Relaxed surfaces of HgZn3S4 (I-42m)

Miller indices refer to the conventional cell with roughly a = 5.5 Å, c = 11.0 Å. A slab's termination, or an adsorbate's site, needn't be the most stable one. Unless it was free, the lattice is the bulk crystal's, which may come from another functional.

A (102) slab (6 Hg, 24 S and 18 Zn atoms), relaxed in r2SCAN+rVV10:
48
Lattice="5.5021 0 0 0 15.5239 0 0 0 24.0905" pbc="T T F"
S 1.649 7.759 6.866
S 1.235 4.034 7.047
S 1.311 15.304 7.088
S 1.352 11.577 7.16
Hg 2.382 1.932 7.576
Zn 2.483 5.809 7.655
Zn 2.479 9.703 7.657
Zn 2.455 13.466 7.717
Hg 0.123 7.747 8.846
Zn 0.076 3.841 9.047
Zn 0.067 15.469 9.027
Zn 0.061 11.593 9.075
S 4.27 13.535 9.076
S 4.296 1.89 9.234
S 4.148 5.694 9.193
S 4.118 9.762 9.215
S 1.566 3.843 10.898
S 1.331 0.085 11.029
Zn 2.846 1.877 11.093
Zn 2.817 5.808 11.125
S 1.49 7.705 11.104
S 1.351 11.465 11.054
Zn 2.806 9.627 11.171
Hg 2.802 13.551 11.199
Hg 0.051 3.808 12.891
Zn 0.055 7.732 12.92
S 4.102 5.893 13.037
S 4.241 9.653 12.987
Zn 0.066 11.551 12.965
Zn 0.095 15.482 12.997
S 4.082 1.75 13.062
S 4.317 13.515 13.192
S 1.367 7.596 14.876
S 1.397 11.665 14.898
S 1.545 15.468 14.856
S 1.519 3.823 15.015
Zn 2.812 5.765 15.016
Zn 2.827 13.517 15.043
Zn 2.818 1.889 15.064
Hg 2.874 9.611 15.244
Zn 5.206 3.892 16.373
Zn 5.23 7.656 16.433
Zn 5.234 11.55 16.435
Hg 5.133 15.426 16.515
S 4.103 5.781 16.93
S 4.062 2.055 17.003
S 3.986 13.324 17.044
S 4.4 9.599 17.224

A (110) slab (3 Hg, 12 S and 9 Zn atoms), relaxed in r2SCAN+rVV10 with the first 8 atoms held:
24
Lattice="6.7165 0 0 -2.2091 6.3428 0 0 0 23.9996" pbc="T T F"
S 3.436 2.331 10.961
Zn 3.358 0 11.094
Zn -1.105 3.171 11.094
S -1.027 5.503 11.227
Zn 0 0 13.039
S -0.132 2.317 13.039
Hg 2.254 3.171 13.039
S 2.276 5.706 13.039
S -1.002 5.485 6.888
S 3.359 2.386 7.156
Zn 3.079 0.185 7.638
Zn 5.346 3.374 7.638
Hg -2.113 6.275 9.009
Zn 2.287 3.148 9.062
S 0.05 2.484 9.185
S 2.178 5.479 9.185
S -1.024 5.501 14.846
Zn -1.067 3.18 15.037
Zn 1.154 6.304 15.037
S 3.466 2.31 15.125
Zn 1.986 3.362 16.448
Hg 6.38 0.239 16.54
S -0.038 2.608 17.032
S 2.032 5.521 17.032

A (001) slab (3 Hg, 12 S and 9 Zn atoms), relaxed in r2SCAN+rVV10 with the first 10 atoms held:
24
Lattice="5.5021 0 0 0 5.5021 0 0 0 30.5646" pbc="T T F"
Zn 0 0 12.545
Hg 2.751 2.751 12.545
S 1.281 1.281 13.995
S 4.221 4.221 13.995
Zn 2.751 0 15.282
Zn 0 2.751 15.282
S 4.032 1.47 16.57
S 1.47 4.032 16.57
Hg 0 0 18.02
Zn 2.751 2.751 18.02
Hg 0 0 8.083
S 1.62 1.62 8.431
S 3.882 3.882 8.431
Zn 2.751 0 9.778
Zn 0 2.751 9.778
S 4.223 1.279 11.095
S 1.279 4.223 11.095
S 1.456 1.456 19.472
S 4.046 4.046 19.472
Zn 2.751 0 20.784
Zn 0 2.751 20.784
S 4.011 1.491 22.135
S 1.491 4.011 22.135
Zn 0 0 22.339

A (103) slab (8 Hg, 32 S and 24 Zn atoms), relaxed in r2SCAN+rVV10 with the first 22 atoms held:
64
Lattice="10.279 0 0 2.9452 10.6028 0 0 0 26.3061" pbc="T T F"
S 1.458 0.925 11.132
S 2.93 6.226 11.132
Zn 4.389 4.491 11.632
Zn 5.861 9.793 11.632
S 6.533 5.226 12.132
S 8.005 10.527 12.132
Zn 8.056 3.473 12.393
Zn 9.528 8.774 12.393
S 10.163 4.413 12.757
S 11.636 9.714 12.757
Hg 1.443 2.454 13.153
Hg 2.916 7.756 13.153
S 3.789 3.328 13.549
S 5.262 8.629 13.549
Zn 5.11 1.436 13.913
Zn 6.583 6.737 13.913
S 7.319 2.152 14.174
S 8.792 7.454 14.174
Zn 8.777 0.417 14.674
Zn 10.25 5.719 14.674
S 0.643 1.151 15.174
S 2.115 6.453 15.174
S 3.796 6.302 7.247
S 2.453 1.051 7.328
S 7.354 4.923 7.923
S 8.838 10.341 7.877
Hg 3.491 10.465 7.888
Zn 5.079 4.78 8.144
Zn 6.662 9.978 8.283
S 10.993 4.143 8.896
Zn 8.824 3.63 9.001
Zn 10.017 8.855 8.984
Zn 3.596 7.296 9.185
S 12.298 9.196 9.183
Zn 2.128 2.402 9.321
S 4.304 3.194 9.698
S 5.734 8.478 9.719
Hg 7.251 6.412 9.926
Hg 5.817 1.201 10.01
S 8.175 2.058 10.52
S 9.608 7.33 10.557
Zn 11.046 5.419 10.796
Zn 9.542 0.225 10.945
Zn 5.124 10.028 15.366
Zn 3.531 4.637 15.51
S 4.312 0.262 15.786
S 5.733 5.565 15.751
Hg 7.308 3.607 16.319
Hg 8.797 8.856 16.364
S 9.634 4.576 16.61
S 11.165 9.807 16.577
Zn 0.795 2.758 16.989
Zn 12.418 7.716 17.119
S 4.457 8.541 17.134
Zn 4.499 1.965 17.273
S 2.911 3.519 17.41
Zn 6.231 7.046 17.352
Zn 8.116 0.984 17.995
Zn 9.879 6.301 18.174
S 6.42 2.388 18.363
S 8.026 7.648 18.449
Hg 3.788 10.378 18.417
S 10.069 1.769 18.958
S 11.757 6.958 19.064
